Relaxed surfaces of Sr3Al10Si2 (I4/mmm)

Miller indices refer to the conventional cell with roughly a = 4.5 Å, c = 32.6 Å. A slab's termination, or an adsorbate's site, needn't be the most stable one. Unless it was free, the lattice is the bulk crystal's, which may come from another functional.

A (116) slab (40 Al, 8 Si and 12 Sr atoms), relaxed in r2SCAN:
60
Lattice="6.3178 0 0 0 18.7596 0 0 0 24.9205" pbc="T T F"
Al 0 6.239 7.737
Al 0 12.451 7.689
Si 0 18.718 7.869
Sr 3.159 1.191 8.225
Sr 3.159 13.664 8.205
Sr 3.159 7.435 8.275
Al 1.741 4.351 8.405
Al 4.577 4.351 8.405
Al 1.662 10.541 8.438
Al 4.656 10.541 8.438
Al 1.759 16.942 8.403
Al 4.559 16.942 8.403
Al 0 2.35 8.691
Al 0 14.922 8.76
Si 0 8.572 8.871
Al 3.159 4.933 10.583
Al 3.159 11.159 10.556
Si 3.159 17.44 10.623
Al 1.444 2.93 11.012
Al 4.874 2.93 11.012
Al 1.482 15.499 11.015
Al 4.836 15.499 11.015
Sr 0 6.093 11.123
Al 1.526 9.133 11.058
Al 4.792 9.133 11.058
Sr 0 12.313 11.075
Sr 0 18.571 11.078
Al 3.159 0.988 11.65
Si 3.159 7.206 11.681
Al 3.159 13.543 11.69
Al 0 9.614 13.23
Si 0 15.951 13.24
Al 0 3.41 13.27
Sr 3.159 4.586 13.842
Sr 3.159 10.844 13.846
Sr 3.159 17.064 13.798
Al 1.715 1.468 13.909
Al 4.603 1.468 13.909
Al 1.677 7.658 13.905
Al 4.641 7.658 13.905
Al 1.633 14.024 13.863
Al 4.685 14.024 13.863
Si 0 5.717 14.298
Al 0 18.224 14.338
Al 0 11.998 14.364
Si 3.159 14.585 16.049
Al 3.159 2.048 16.23
Al 3.159 8.235 16.16
Al 1.418 0.046 16.515
Al 4.9 0.046 16.515
Al 1.4 6.215 16.517
Al 4.918 6.215 16.517
Al 1.497 12.616 16.483
Al 4.82 12.616 16.483
Sr 0 15.723 16.645
Sr 0 3.206 16.695
Sr 0 9.493 16.715
Si 3.159 4.439 17.051
Al 3.159 10.706 17.231
Al 3.159 16.918 17.184

A (109) slab (40 Al, 8 Si and 12 Sr atoms), relaxed in r2SCAN:
60
Lattice="4.4674 0 0 -2.2337 25.8119 0 0 0 25.2966" pbc="T T F"
Al 2.234 8.851 7.576
Al 0 0.259 7.842
Al 2.234 11.413 7.971
Si 0 17.405 8.03
Al 0 19.897 7.996
Al 0 2.788 8.103
Sr 0 6.363 8.303
Sr 0 23.582 8.265
Sr 2.234 15.037 8.396
Al 2.234 21.055 8.696
Al 0 12.535 8.811
Si 2.234 3.853 8.887
Al 0 9.817 9.042
Al 2.234 18.364 9.102
Al 2.234 1.182 9.182
Al 2.234 8.324 10.283
Al 0 16.785 10.538
Al 2.234 25.536 10.493
Al 2.234 5.629 10.712
Al 2.234 22.845 10.746
Si 0 14.159 10.824
Sr 2.233 11.657 11.313
Sr 0 20.234 11.29
Sr 0 3.041 11.376
Al 0 9.12 11.623
Si 2.234 0.553 11.724
Al 2.234 17.696 11.667
Al 2.234 15.054 11.942
Al 0 23.766 11.9
Al 0 6.463 11.951
Al 2.233 4.865 13.345
Al 0 13.374 13.397
Al 2.234 22.086 13.354
Si 0 10.775 13.573
Al 2.234 19.444 13.63
Al 2.234 2.208 13.673
Sr 2.234 8.287 13.92
Sr 0 16.905 14.006
Sr 2.234 25.483 13.984
Si 0 22.981 14.472
Al 0 5.699 14.585
Al 2.234 14.295 14.551
Al 2.234 11.603 14.804
Al 0 20.355 14.758
Al 0 3.004 15.013
Al 0 10.146 16.115
Al 2.234 18.776 16.195
Al 2.234 1.511 16.255
Si 0 7.475 16.409
Al 0 24.605 16.486
Al 2.234 16.085 16.601
Sr 2.234 22.103 16.901
Sr 2.234 4.965 16.993
Sr 0 13.558 17.032
Al 2.234 8.539 17.193
Al 0 17.242 17.301
Si 0 19.734 17.266
Al 2.234 25.727 17.326
Al 2.234 11.069 17.455
Al 0 2.477 17.721

A (118) slab (50 Al, 10 Si and 15 Sr atoms), relaxed in r2SCAN with the first 28 atoms held:
75
Lattice="6.3178 0 0 3.1589 20.5371 0 0 0 27.8098" pbc="T T F"
Al 3.159 3.289 11.742
Sr 6.318 8.515 11.814
Al 3.159 13.659 11.822
Al 4.738 11.562 12.189
Al 7.897 11.562 12.189
Si 3.159 9.519 12.598
Sr 6.318 14.706 12.639
Si 3.159 19.894 12.68
Al 4.738 17.851 13.089
Al 7.897 17.851 13.089
Sr 3.159 0.36 13.464
Al 6.318 5.587 13.536
Al 3.159 15.753 13.456
Al 1.579 3.466 13.884
Al 4.738 3.466 13.884
Al 6.318 1.346 14.233
Sr 3.159 6.572 14.305
Al 6.318 11.716 14.312
Al 1.579 9.619 14.679
Al 4.738 9.619 14.679
Si 6.318 7.576 15.088
Sr 3.159 12.763 15.129
Si 6.318 17.95 15.171
Al 4.738 15.907 15.58
Al 7.897 15.907 15.58
Al 6.318 13.81 15.946
Al 3.159 3.643 16.026
Sr 3.159 18.954 15.954
Si 6.32 2.822 7.877
Al 1.712 0.941 8.207
Al 4.609 0.941 8.206
Sr 3.16 3.939 8.35
Al 3.16 19.424 8.258
Al 6.319 9.085 8.5
Al 1.747 7.123 8.919
Al 4.573 7.123 8.92
Al 6.319 5.089 8.956
Sr 3.159 10.231 9.234
Al 6.318 15.34 9.319
Al 4.734 13.296 9.741
Al 7.902 13.297 9.74
Si 6.318 11.249 9.945
Sr 3.159 16.455 9.895
Si 3.161 1.22 10.393
Al 4.666 19.705 10.467
Al 7.972 19.705 10.467
Al 6.318 17.608 10.825
Sr 6.319 2.182 11.002
Al 3.159 7.451 11.139
Al 1.494 5.367 11.3
Al 4.825 5.368 11.299
Al 1.491 1.564 16.471
Al 4.826 1.564 16.471
Al 6.318 20.018 16.632
Sr 6.317 4.722 16.78
Al 3.159 9.896 16.882
Al 1.529 7.76 17.241
Al 4.788 7.759 17.24
Si 3.159 5.719 17.392
Sr 6.317 11.036 17.823
Si 3.159 16.206 17.812
Al 4.722 14.141 18.022
Al 7.912 14.141 18.024
Sr 6.317 17.222 18.535
Al 3.158 12.071 18.61
Al 6.317 1.825 18.81
Al 4.896 20.321 18.85
Al 7.739 20.322 18.851
Al 3.158 18.351 19.284
Sr 3.159 2.93 19.396
Al 6.317 8.033 19.49
Al 1.718 5.93 19.594
Al 4.599 5.931 19.595
Si 6.317 4.077 19.949
Sr 3.158 9.003 20.091

A (101) slab (60 Al, 12 Si and 18 Sr atoms), relaxed in r2SCAN:
90
Lattice="4.4674 0 0 0 32.6865 0 0 0 28.6764" pbc="T T F"
Sr 0 0.146 7.982
Al 2.234 2.69 8.253
Al 0 19.263 8.258
Si 2.234 20.494 8.396
Si 0 3.923 8.496
Al 0 6.45 8.587
Al 2.234 23.02 8.589
Al 2.234 7.847 8.83
Al 0 24.391 8.872
Sr 0 10.636 9.171
Sr 2.234 27.098 9.258
Al 2.234 13.225 9.646
Al 0 14.548 9.603
Al 0 29.623 9.71
Al 2.234 30.987 9.681
Al 0 17.194 9.805
Al 2.234 0.898 10.264
Al 2.234 18.719 10.278
Al 0 2.351 10.516
Sr 0 21.482 10.728
Sr 2.234 4.966 10.775
Al 0 7.599 11.012
Al 2.234 24.078 11.06
Al 2.234 9.075 11.158
Al 0 25.548 11.24
Si 2.234 11.54 11.557
Al 0 12.951 11.698
Si 0 27.999 11.734
Al 2.234 29.393 11.829
Sr 2.234 15.73 12.001
Al 0 18.459 12.27
Sr 0 32.043 12.265
Al 2.234 2.098 12.626
Si 2.234 19.832 12.627
Si 0 3.456 12.842
Al 2.234 22.319 13.039
Al 0 5.951 13.087
Al 2.234 7.39 13.216
Al 0 23.778 13.236
Sr 0 10.057 13.524
Sr 2.234 26.473 13.647
Al 2.234 12.712 13.863
Al 0 14.141 14.048
Al 0 29.031 14.098
Al 2.234 30.44 14.311
Al 0 16.759 14.365
Al 2.234 0.37 14.629
Al 2.234 18.168 14.578
Al 0 1.799 14.813
Sr 0 20.725 15.03
Sr 2.234 4.454 15.152
Al 2.234 23.42 15.44
Al 0 7.121 15.46
Al 2.234 8.56 15.589
Al 0 24.879 15.637
Si 2.234 11.055 15.834
Al 0 12.413 16.05
Si 0 27.366 16.049
Sr 2.234 15.155 16.411
Al 2.234 28.739 16.407
Sr 0 31.468 16.675
Al 0 17.805 16.847
Si 2.234 19.199 16.943
Al 2.234 1.56 16.979
Si 0 2.971 17.12
Al 2.234 21.65 17.436
Al 0 5.436 17.519
Al 0 23.121 17.617
Al 2.234 6.912 17.665
Sr 0 9.545 17.902
Sr 2.234 25.717 17.949
Al 2.234 12.16 18.16
Al 0 13.613 18.412
Al 0 28.479 18.399
Al 2.234 30.004 18.872
Al 0 1.286 19.03
Al 0 16.211 18.996
Al 2.234 17.575 18.966
Al 2.234 32.65 19.073
Sr 0 20.1 19.418
Sr 2.234 3.875 19.505
Al 0 6.664 19.846
Al 2.234 22.807 19.804
Al 2.234 8.062 20.089
Al 0 24.178 20.088
Si 2.234 10.589 20.18
Si 0 26.704 20.28
Al 0 11.821 20.423
Al 2.234 27.935 20.419
Sr 2.234 14.365 20.694

A (116) slab with Al12Sr3 beyond the crystal's formula (42 Al, 6 Si and 12 Sr atoms), relaxed in r2SCAN:
60
Lattice="6.3178 0 0 0 18.7596 0 0 0 24.9205" pbc="T T F"
Al 0 12.428 7.71
Al 0 18.673 7.732
Al 0 6.243 7.766
Sr 3.159 13.622 8.203
Sr 3.159 1.195 8.264
Sr 3.159 7.437 8.31
Al 1.759 4.378 8.437
Al 4.559 4.378 8.437
Al 1.805 16.858 8.404
Al 4.513 16.858 8.404
Al 1.652 10.518 8.453
Al 4.665 10.518 8.453
Al 0 2.398 8.668
Al 0 14.899 8.767
Si 0 8.557 8.894
Al 3.159 4.949 10.623
Al 3.159 11.146 10.559
Si 3.159 17.439 10.595
Al 1.45 2.931 11.003
Al 4.868 2.931 11.003
Al 1.492 15.477 11.001
Al 4.826 15.477 11.001
Sr 0 6.089 11.144
Al 1.521 9.129 11.083
Al 4.796 9.129 11.083
Sr 0 12.304 11.08
Sr 0 18.565 11.054
Al 3.159 0.988 11.66
Si 3.159 7.216 11.716
Al 3.159 13.524 11.68
Al 0 9.633 13.24
Si 0 15.941 13.205
Al 0 3.409 13.26
Sr 3.159 10.854 13.84
Al 1.637 14.028 13.838
Al 4.68 14.028 13.838
Sr 3.159 17.068 13.776
Al 1.709 1.467 13.917
Al 4.609 1.467 13.917
Sr 3.159 4.592 13.866
Al 1.667 7.68 13.92
Al 4.651 7.68 13.92
Si 0 5.718 14.326
Al 0 18.208 14.297
Al 0 12.011 14.361
Si 3.159 14.6 16.027
Al 3.159 8.258 16.154
Al 3.159 2 16.253
Al 1.4 0.02 16.484
Al 4.918 0.02 16.484
Al 1.354 6.299 16.517
Al 4.964 6.299 16.517
Al 1.506 12.639 16.468
Al 4.811 12.639 16.468
Sr 0 15.72 16.61
Sr 0 3.203 16.657
Sr 0 9.535 16.718
Al 3.159 4.484 17.188
Al 3.159 10.729 17.211
Al 3.159 16.914 17.155

A (116) slab with Sr2 beyond the crystal's formula (40 Al, 8 Si and 14 Sr atoms), relaxed in r2SCAN:
62
Lattice="6.3178 0 0 0 18.7596 0 0 0 29.0223" pbc="T T F"
Sr 0 9.391 8.095
Al 0 12.44 9.603
Al 0 6.379 9.702
Si 0 0.033 9.864
Sr 3.159 1.255 10.246
Sr 3.159 13.725 10.268
Al 1.752 16.998 10.375
Al 4.566 16.998 10.375
Al 1.74 4.429 10.469
Al 4.578 4.429 10.469
Sr 3.159 7.482 10.482
Al 1.659 10.58 10.578
Al 4.659 10.58 10.578
Al 0 2.405 10.725
Al 0 14.953 10.708
Si 0 8.598 11.131
Al 3.159 11.185 12.638
Si 3.159 17.475 12.59
Al 3.159 4.947 12.684
Al 1.483 15.533 12.97
Al 4.835 15.533 12.97
Al 1.427 2.957 13.05
Al 4.891 2.957 13.05
Sr 0 12.346 13.096
Sr 0 18.594 13.083
Sr 0 6.109 13.214
Al 1.555 9.151 13.199
Al 4.763 9.151 13.199
Al 3.159 1.013 13.673
Al 3.159 13.577 13.693
Si 3.159 7.194 13.855
Si 0 15.964 15.168
Al 0 3.385 15.349
Al 0 9.58 15.329
Al 1.604 14.007 15.824
Al 4.714 14.007 15.824
Sr 3.159 17.048 15.808
Sr 3.159 4.563 15.939
Sr 3.159 10.811 15.926
Al 1.732 1.441 15.972
Al 4.586 1.441 15.972
Al 1.676 7.624 16.052
Al 4.642 7.624 16.052
Al 0 18.21 16.338
Si 0 5.682 16.432
Al 0 11.972 16.384
Si 3.159 14.559 17.891
Al 3.159 1.993 18.297
Al 3.159 8.204 18.314
Al 1.5 12.578 18.444
Al 4.818 12.578 18.444
Sr 0 15.675 18.54
Al 1.407 6.159 18.647
Al 4.911 6.159 18.647
Al 1.419 18.728 18.553
Al 4.899 18.728 18.553
Sr 0 3.143 18.776
Sr 0 9.432 18.754
Si 3.159 4.364 19.158
Al 3.159 16.778 19.32
Al 3.159 10.717 19.419
Sr 3.159 13.766 20.928

A (116) slab with Al4Si2Sr3 beyond the crystal's formula (44 Al, 10 Si and 15 Sr atoms), relaxed in r2SCAN:
69
Lattice="6.3178 0 0 0 18.7596 0 0 0 27.5999" pbc="T T F"
Si 0 3.229 7.823
Al 0 9.477 8.036
Sr 3.159 4.411 8.2
Sr 3.159 17.055 8.275
Al 1.71 1.416 8.393
Al 4.608 1.416 8.393
Al 1.794 7.578 8.409
Al 4.524 7.578 8.409
Sr 3.159 10.795 8.567
Al 0 5.605 8.679
Al 0 18.094 8.737
Si 0 11.623 9.237
Al 3.159 14.257 10.181
Si 3.159 1.913 10.546
Al 3.159 8.125 10.642
Sr 0 15.337 10.831
Al 1.508 18.664 10.944
Al 4.809 18.664 10.944
Sr 0 2.985 11.04
Al 1.441 6.127 11.01
Al 4.877 6.127 11.01
Al 1.583 12.308 11.084
Al 4.735 12.308 11.084
Sr 0 9.226 11.324
Al 3.159 16.594 11.539
Al 3.159 4.178 11.586
Si 3.159 10.327 11.856
Si 0 0.385 13.082
Al 0 12.789 13.219
Al 0 6.583 13.275
Sr 3.159 1.456 13.682
Al 1.616 17.151 13.664
Al 4.702 17.151 13.664
Al 1.684 4.592 13.8
Al 4.634 4.592 13.8
Sr 3.159 13.972 13.8
Sr 3.159 7.728 13.918
Al 1.616 10.793 13.936
Al 4.702 10.793 13.936
Al 0 2.602 14.325
Al 0 15.156 14.381
Si 0 8.8 14.518
Si 3.159 17.618 15.744
Al 3.159 5.006 16.014
Al 3.159 11.351 16.061
Sr 0 18.719 16.276
Al 1.583 15.636 16.516
Al 4.735 15.636 16.516
Al 1.441 3.058 16.59
Al 4.877 3.058 16.59
Sr 0 6.2 16.56
Al 1.508 9.28 16.656
Al 4.809 9.28 16.656
Sr 0 12.608 16.769
Al 3.159 1.059 16.958
Si 3.159 7.272 17.054
Al 3.159 13.687 17.419
Si 0 16.321 18.363
Al 0 3.58 18.921
Al 0 9.85 18.863
Sr 3.159 17.149 19.033
Al 1.794 1.607 19.191
Al 4.524 1.607 19.191
Al 1.71 7.769 19.206
Al 4.608 7.769 19.206
Sr 3.159 10.889 19.325
Sr 3.159 4.774 19.4
Al 0 18.467 19.564
Si 0 5.956 19.777

A (116) slab with Al8Si2Sr4 beyond the crystal's formula (38 Al, 8 Si and 13 Sr atoms), relaxed in r2SCAN:
59
Lattice="6.3178 0 0 0 18.7596 0 0 0 27.5587" pbc="T T F"
Al 0 3.108 7.983
Al 1.786 1.201 8.434
Al 4.531 1.201 8.434
Sr 3.159 16.818 8.371
Sr 3.159 4.427 8.571
Al 0 17.957 8.702
Si 0 5.253 9.226
Al 3.159 7.785 10.374
Si 3.159 14.138 10.427
Al 3.159 1.751 10.653
Sr 0 8.936 10.841
Sr 0 15.314 10.93
Al 1.407 12.273 10.954
Al 4.911 12.273 10.954
Al 1.487 18.455 11.01
Al 4.83 18.455 11.01
Al 1.542 5.861 11.132
Al 4.775 5.861 11.132
Sr 0 2.785 11.244
Al 3.159 10.257 11.326
Al 3.159 16.403 11.586
Si 3.159 3.94 11.877
Al 0 0.184 13.242
Si 0 12.745 13.168
Al 0 6.372 13.289
Al 1.652 10.762 13.577
Al 4.666 10.762 13.577
Sr 3.159 13.839 13.667
Sr 3.159 7.589 13.779
Al 1.683 16.969 13.779
Al 4.634 16.969 13.779
Sr 3.159 1.339 13.891
Al 1.652 4.416 13.982
Al 4.666 4.416 13.982
Al 0 8.807 14.27
Al 0 14.994 14.317
Si 0 2.433 14.391
Si 3.159 11.238 15.681
Al 3.159 17.534 15.972
Al 3.159 4.921 16.233
Sr 0 12.393 16.315
Al 1.542 9.317 16.427
Al 4.775 9.317 16.427
Al 1.487 15.482 16.549
Al 4.83 15.482 16.549
Al 1.407 2.905 16.604
Al 4.911 2.905 16.604
Sr 0 18.624 16.629
Sr 0 6.242 16.718
Al 3.159 13.427 16.906
Si 3.159 1.04 17.132
Al 3.159 7.393 17.185
Si 0 9.925 18.333
Al 0 15.981 18.857
Sr 3.159 10.751 18.988
Al 1.786 13.978 19.125
Al 4.531 13.978 19.125
Sr 3.159 17.12 19.187
Al 0 12.07 19.576

A (116) slab with Si2Sr2 beyond the crystal's formula (40 Al, 10 Si and 14 Sr atoms), relaxed in r2SCAN:
64
Lattice="6.3178 0 0 0 18.7596 0 0 0 29.0223" pbc="T T F"
Sr 0 9.483 8.003
Si 3.159 10.154 8.598
Al 0 6.333 9.72
Al 0 12.491 9.755
Si 0 18.745 9.899
Sr 3.159 13.609 10.157
Sr 3.159 1.226 10.265
Sr 3.159 7.46 10.348
Al 1.754 16.963 10.425
Al 4.564 16.963 10.425
Al 1.723 4.39 10.461
Al 4.595 4.39 10.461
Al 1.657 10.576 10.539
Al 4.661 10.576 10.539
Al 0 2.368 10.728
Al 0 14.945 10.78
Si 0 8.552 11.133
Al 3.159 4.934 12.642
Al 3.159 11.175 12.641
Si 3.159 17.47 12.629
Al 1.435 2.941 13.049
Al 4.883 2.941 13.049
Al 1.494 15.517 13.027
Al 4.824 15.517 13.027
Sr 0 12.316 13.107
Sr 0 18.584 13.11
Sr 0 6.081 13.194
Al 1.567 9.112 13.156
Al 4.751 9.112 13.156
Al 3.159 1.005 13.694
Al 3.159 13.564 13.722
Si 3.159 7.165 13.81
Si 0 15.992 15.212
Al 0 3.393 15.328
Al 0 9.593 15.3
Sr 3.159 17.076 15.828
Sr 3.159 4.573 15.913
Sr 3.159 10.841 15.916
Al 1.592 14.046 15.866
Al 4.726 14.046 15.866
Al 1.724 1.457 15.973
Al 4.594 1.457 15.973
Al 1.665 7.64 15.995
Al 4.653 7.64 15.995
Si 0 5.687 16.393
Al 0 11.982 16.382
Al 0 18.223 16.38
Si 3.159 14.605 17.889
Al 3.159 8.213 18.242
Al 3.159 2.029 18.294
Al 1.502 12.581 18.483
Al 4.816 12.581 18.483
Al 1.436 0.007 18.561
Al 4.882 0.007 18.561
Al 1.405 6.194 18.597
Al 4.913 6.194 18.597
Sr 0 15.697 18.675
Sr 0 3.172 18.757
Sr 0 9.548 18.865
Si 3.159 4.413 19.124
Al 3.159 10.666 19.267
Al 3.159 16.824 19.302
Si 0 13.003 20.425
Sr 3.159 13.674 21.019
